Relaxed structures: C2/m CuAl(001) on Pm-3m LaPd3(110)

2 cells of CuAl(001) on 2 of LaPd3(110), with [010] along [001]; the film is strained by +3.0% and −0.8% in the plane and −0.4% along its normal. The learned potential PET-MAD placed the film on the substrate, for up to three pairs of terminations. DFT then relaxed up to 6 Å on each side of the interface, with the rest of the substrate held and the rest of the film rigid, and the same atoms of each slab alone.

The interface (30 Al, 30 Cu, 8 La and 24 Pd atoms), relaxed in r2SCAN+rVV10:
92
Lattice="4.1837 0 0 0 11.8334 0 0 0 40.32" pbc="T T F"
La 0.005 0.014 6.746
La 0.005 5.93 6.746
Pd 0.001 2.962 6.971
Pd 0.001 8.879 6.971
Pd 2.094 1.433 8.173
Pd 2.096 4.492 8.174
Pd 2.094 7.349 8.173
Pd 2.096 10.409 8.174
Pd 0.004 0.005 9.653
Pd 0.004 5.921 9.653
La 4.181 2.961 9.768
La 4.181 8.878 9.768
Pd 2.092 1.474 11.205
Pd 2.09 4.446 11.202
Pd 2.092 7.391 11.205
Pd 2.09 10.363 11.202
La 0 11.827 12.57
Pd 0.001 2.979 12.722
La 0 5.928 12.713
Pd 0.001 8.868 12.732
Pd 2.093 1.501 14.107
Pd 2.093 10.333 14.121
Pd 2.094 4.422 14.223
Pd 2.093 7.45 14.189
Pd 0.002 0.075 15.338
Pd 0.003 5.881 15.634
La 0.003 2.869 15.733
La 0.003 8.994 15.813
Pd 2.094 11.441 16.709
Pd 2.095 7.27 16.975
Pd 2.095 4.597 17.185
Cu 0.003 6.464 18.156
Cu 0.003 11.474 18.198
Pd 2.099 1.855 18.274
Cu 2.098 9.523 18.307
Cu 0.003 3.878 18.521
Al 2.096 7.318 19.5
Al 0.006 1.624 19.639
Al 0.006 9.497 19.608
Al 2.095 3.886 19.738
Al 2.096 11.527 19.759
Al 0.002 5.588 20.329
Cu 2.099 9.321 21.143
Cu 2.098 1.812 21.22
Cu 0.006 3.388 21.335
Cu 0.007 7.775 21.28
Al 0.007 1.069 22.52
Al 2.099 7.014 22.482
Cu 2.099 11.471 22.498
Al 2.099 4.163 22.599
Al 0.007 10.027 22.552
Cu 0.007 5.592 22.724
Cu 2.099 1.829 23.842
Cu 0.007 7.745 23.842
Cu 0.006 3.423 23.899
Cu 2.098 9.34 23.899
Al 0.009 5.506 25.158
Al 2.101 11.423 25.158
Al 0.008 1.579 25.369
Al 2.1 7.495 25.369
Al 2.098 3.563 25.58
Al 0.006 9.48 25.58
Cu 2.099 5.648 26.836
Cu 0.008 11.565 26.836
Cu 2.099 1.326 26.895
Cu 0.007 7.243 26.895
Al 0.008 4.923 28.135
Al 2.1 10.839 28.135
Al 0.007 2.103 28.19
Cu 2.099 3.512 28.163
Al 2.099 8.02 28.19
Cu 0.007 9.429 28.163
Cu 2.099 5.685 29.442
Cu 0.007 11.601 29.442
Cu 2.097 1.358 29.455
Cu 0.005 7.274 29.455
Al 2.103 3.45 30.686
Al 0.011 9.367 30.686
Al 0.011 5.406 30.922
Al 2.103 11.323 30.922
Al 0.009 1.507 31.162
Al 2.101 7.424 31.162
Cu 0.003 3.606 32.493
Cu 2.095 5.122 32.512
Cu 2.095 9.523 32.493
Cu 0.003 11.038 32.512
Al 2.095 2.742 33.481
Al 0.003 8.658 33.481
Al 2.094 0.017 33.643
Cu 0.001 1.393 33.639
Al 0.003 5.934 33.643
Cu 2.093 7.309 33.639

The strained slab of C2/m CuAl(001) alone (30 Al and 30 Cu atoms), relaxed in r2SCAN+rVV10:
60
Lattice="4.1837 0 0 0 11.8334 0 0 0 28.8" pbc="T T F"
Cu 0.012 3.859 6.876
Cu 2.104 5.372 6.917
Cu 2.104 9.775 6.877
Cu 0.012 11.288 6.917
Al 2.104 3.215 7.785
Al 0.012 9.131 7.785
Al 0.012 1.593 7.949
Al 2.104 7.51 7.949
Al 0.012 5.751 8.284
Al 2.104 11.668 8.284
Cu 0.012 3.436 9.618
Cu 2.104 9.353 9.618
Cu 2.104 1.834 9.679
Cu 0.012 7.751 9.679
Al 0.012 1.07 10.858
Al 2.104 4.145 10.876
Cu 0.012 5.562 10.897
Al 2.104 6.986 10.858
Al 0.012 10.062 10.876
Cu 2.104 11.479 10.897
Cu 2.105 1.826 12.164
Cu 0.011 3.421 12.221
Cu 0.013 7.743 12.164
Cu 2.103 9.337 12.221
Al 0.015 5.504 13.48
Al 2.107 11.421 13.48
Al 0.014 1.577 13.69
Al 2.106 7.493 13.69
Al 2.103 3.561 13.902
Al 0.011 9.477 13.902
Cu 2.104 1.324 15.217
Cu 2.105 5.646 15.158
Cu 0.013 7.241 15.217
Cu 0.013 11.563 15.158
Al 0.013 2.101 16.512
Cu 2.105 3.51 16.485
Al 0.013 4.921 16.457
Al 2.104 8.017 16.512
Cu 0.013 9.427 16.485
Al 2.105 10.837 16.457
Cu 2.103 1.356 17.777
Cu 2.104 5.683 17.764
Cu 0.011 7.272 17.777
Cu 0.013 11.599 17.764
Al 2.109 3.448 19.008
Al 0.017 9.365 19.008
Al 0.016 5.404 19.243
Al 2.108 11.321 19.243
Al 0.015 1.505 19.484
Al 2.107 7.422 19.484
Cu 0.009 3.604 20.815
Cu 2.1 5.119 20.834
Cu 2.1 9.52 20.815
Cu 0.009 11.036 20.834
Al 2.1 2.74 21.803
Al 0.008 8.656 21.803
Al 2.1 0.015 21.965
Cu 0.006 1.39 21.961
Al 0.008 5.931 21.965
Cu 2.098 7.307 21.961

The interface (30 Al, 30 Cu, 8 La and 24 Pd atoms), relaxed in r2SCAN+rVV10:
92
Lattice="4.1837 0 0 0 11.8334 0 0 0 40.32" pbc="T T F"
La 0.005 0.014 6.59
La 0.005 5.93 6.59
Pd 0.001 2.962 6.815
Pd 0.001 8.879 6.815
Pd 2.094 1.433 8.017
Pd 2.096 4.492 8.018
Pd 2.094 7.349 8.017
Pd 2.096 10.409 8.018
Pd 0.004 0.005 9.497
Pd 0.004 5.921 9.497
La 4.181 2.961 9.612
La 4.181 8.878 9.612
Pd 2.092 1.474 11.049
Pd 2.09 4.446 11.046
Pd 2.092 7.391 11.049
Pd 2.09 10.363 11.046
La 4.178 0.064 12.53
La 0.003 5.887 12.504
Pd 0.006 8.911 12.462
Pd 4.171 2.985 12.6
Pd 2.12 7.427 13.87
Pd 2.097 10.453 13.997
Pd 2.065 1.561 14.052
Pd 2.08 4.461 14.114
La 0.07 8.956 15.282
Pd 0.041 5.979 15.473
Pd 4.12 11.801 15.543
La 4.125 3.001 15.645
Pd 2.271 7.5 16.636
Pd 2.013 1.104 16.822
Pd 2.021 4.89 17.047
Pd 2.042 10.196 17.212
Al 4.05 5.814 18.166
Al 3.904 8.837 18.436
Cu 4.048 1.377 18.544
Al 1.951 2.913 18.491
Al 1.926 0.104 19.014
Cu 1.709 7.368 18.954
Cu 4.032 3.583 19.765
Cu 1.944 5.133 19.766
Cu 1.884 9.537 19.872
Cu 4.005 11.043 19.928
Al 4.008 1.333 21.069
Al 4 9.06 21.241
Al 1.927 3.289 21.289
Al 1.937 7.121 21.285
Al 4.026 5.292 21.481
Al 1.921 11.172 21.664
Cu 1.916 1.455 22.82
Cu 4.013 3.052 22.83
Cu 4.018 7.322 22.84
Cu 1.917 8.95 22.879
Al 4.01 0.682 24.109
Cu 4.009 5.189 24.137
Al 1.918 6.599 24.109
Cu 1.917 11.105 24.137
Al 1.917 3.779 24.164
Al 4.009 9.696 24.164
Cu 1.917 1.458 25.405
Cu 4.009 7.375 25.405
Cu 4.008 3.052 25.462
Cu 1.916 8.969 25.462
Al 4.011 5.136 26.721
Al 1.919 11.052 26.721
Al 4.01 1.208 26.931
Al 1.919 7.125 26.931
Al 1.916 3.192 27.143
Al 4.008 9.109 27.143
Cu 1.918 5.278 28.399
Cu 4.01 11.194 28.399
Cu 1.917 0.955 28.457
Cu 4.009 6.872 28.457
Al 4.009 1.722 29.749
Cu 1.915 3.131 29.716
Al 4.009 4.539 29.717
Al 1.917 7.638 29.749
Cu 4.007 9.048 29.716
Al 1.917 10.456 29.717
Cu 1.915 0.952 30.941
Cu 4.007 6.868 30.941
Cu 1.916 5.272 30.982
Cu 4.008 11.189 30.982
Al 1.915 2.975 32.32
Al 4.007 8.892 32.32
Al 4.007 1.162 32.661
Al 4.011 5.329 32.711
Al 1.915 7.078 32.661
Al 1.919 11.245 32.711
Cu 4.008 3.264 33.742
Cu 1.916 9.18 33.742
Cu 1.919 4.84 33.787
Cu 4.011 10.756 33.787

The strained slab of C2/m CuAl(001) alone (30 Al and 30 Cu atoms), relaxed in r2SCAN+rVV10:
60
Lattice="4.1837 0 0 0 11.8334 0 0 0 28.8" pbc="T T F"
Cu 4.037 1.471 6.844
Cu 1.945 7.389 6.844
Al 1.945 2.837 6.861
Al 4.037 8.755 6.861
Al 1.946 0.127 7.015
Al 4.037 6.044 7.015
Cu 4.037 3.644 7.949
Cu 1.946 5.183 7.988
Cu 1.946 9.56 7.951
Cu 4.038 11.099 7.989
Al 4.038 1.349 9.317
Al 1.946 7.265 9.318
Al 1.946 3.368 9.552
Al 4.038 9.285 9.553
Al 4.038 5.327 9.779
Al 1.946 11.245 9.78
Cu 1.946 1.497 11.015
Cu 4.038 3.094 11.034
Cu 4.039 7.413 11.015
Cu 1.946 9.011 11.033
Al 4.039 0.757 12.287
Al 1.946 3.854 12.342
Cu 4.039 5.263 12.314
Al 1.947 6.674 12.287
Al 4.038 9.771 12.342
Cu 1.947 11.18 12.314
Cu 1.947 1.533 13.582
Cu 4.037 3.127 13.64
Cu 4.039 7.45 13.582
Cu 1.945 9.044 13.64
Al 4.04 5.21 14.898
Al 1.949 11.127 14.898
Al 4.04 1.283 15.109
Al 1.948 7.2 15.109
Al 1.945 3.267 15.321
Al 4.037 9.184 15.321
Cu 1.946 1.03 16.635
Cu 1.947 5.353 16.576
Cu 4.038 6.947 16.635
Cu 4.039 11.269 16.576
Al 4.038 1.797 17.927
Cu 1.944 3.206 17.893
Al 4.039 4.614 17.895
Al 1.947 7.713 17.927
Cu 4.036 9.123 17.893
Al 1.947 10.531 17.895
Cu 1.944 1.026 19.119
Cu 4.036 6.943 19.119
Cu 1.946 5.347 19.16
Cu 4.037 11.264 19.16
Al 1.944 3.05 20.498
Al 4.036 8.967 20.498
Al 4.037 1.237 20.839
Al 1.945 7.153 20.839
Al 4.04 5.404 20.889
Al 1.948 11.32 20.889
Cu 4.037 3.339 21.92
Cu 1.945 9.255 21.92
Cu 1.948 4.915 21.965
Cu 4.04 10.831 21.965

The interface (30 Al, 30 Cu, 8 La and 24 Pd atoms), relaxed in r2SCAN+rVV10:
92
Lattice="4.1837 0 0 0 11.8334 0 0 0 40.96" pbc="T T F"
Pd 2.09 0.977 6.66
Pd 2.09 6.893 6.66
La 0.005 2.943 7.575
La 0.005 8.859 7.575
Pd 4.183 5.822 7.933
Pd 4.183 11.739 7.933
Pd 2.093 4.38 9.192
Pd 2.093 10.296 9.192
Pd 2.094 1.546 9.295
Pd 2.094 7.462 9.295
La 0.001 -0.001 10.739
Pd 0.002 2.982 10.654
La 0.001 5.916 10.739
Pd 0.002 8.898 10.654
Pd 2.092 1.479 12.185
Pd 2.092 4.438 12.185
Pd 2.092 7.396 12.185
Pd 2.092 10.354 12.185
La 0.001 2.963 13.523
Pd 0.002 5.947 13.726
La 0.001 8.86 13.707
Pd 0.001 11.783 13.671
Pd 2.094 1.452 15.016
Pd 2.095 4.431 15.094
Pd 2.093 10.322 15.248
Pd 2.094 7.363 15.306
Pd 0.006 2.866 16.356
La 4.183 0.123 16.568
La 0.004 5.719 16.693
Pd 0.001 8.895 16.907
Pd 2.099 3.546 17.856
Al 2.094 8.068 17.929
Pd 2.088 10.535 18.208
Al 0.01 2.746 19.01
Cu 0.004 7.182 19.242
Cu 2.107 1.216 19.262
Al 2.099 5.663 19.288
Al 0.016 11.754 19.629
Cu 0.021 9.334 20.326
Cu 2.103 3.377 20.498
Cu 0.009 4.989 20.474
Cu 2.11 10.922 20.685
Al 2.112 8.832 21.702
Al 2.107 1.14 21.817
Al 0.018 7.045 21.75
Al 0.013 3.084 21.913
Al 2.107 5.146 22.195
Al 0.017 10.965 22.25
Cu 2.109 7.22 23.448
Cu 0.016 1.287 23.478
Cu 2.107 2.903 23.467
Cu 0.017 8.77 23.509
Al 2.108 0.535 24.726
Al 0.016 6.452 24.726
Al 0.015 3.632 24.781
Cu 2.108 5.041 24.753
Al 2.107 9.549 24.781
Cu 0.016 10.958 24.753
Cu 0.016 1.311 26.022
Cu 2.108 7.227 26.022
Cu 2.106 2.905 26.079
Cu 0.014 8.822 26.079
Al 2.11 4.988 27.337
Al 0.018 10.905 27.337
Al 2.109 1.061 27.548
Al 0.017 6.978 27.548
Al 0.014 3.045 27.76
Al 2.106 8.962 27.76
Cu 0.016 5.13 29.015
Cu 2.108 11.047 29.015
Cu 0.015 0.808 29.074
Cu 2.107 6.725 29.074
Cu 0.013 2.984 30.332
Al 2.108 4.392 30.334
Cu 2.105 8.901 30.332
Al 0.016 10.309 30.334
Al 2.107 1.574 30.366
Al 0.016 7.491 30.366
Cu 0.013 0.804 31.558
Cu 0.015 5.125 31.599
Cu 2.105 6.721 31.558
Cu 2.106 11.042 31.599
Al 0.013 2.828 32.937
Al 2.105 8.745 32.937
Al 2.106 1.014 33.278
Al 2.109 5.181 33.328
Al 0.014 6.931 33.278
Al 0.017 11.098 33.328
Cu 2.106 3.116 34.359
Cu 0.017 4.692 34.404
Cu 0.014 9.033 34.359
Cu 2.109 10.609 34.404
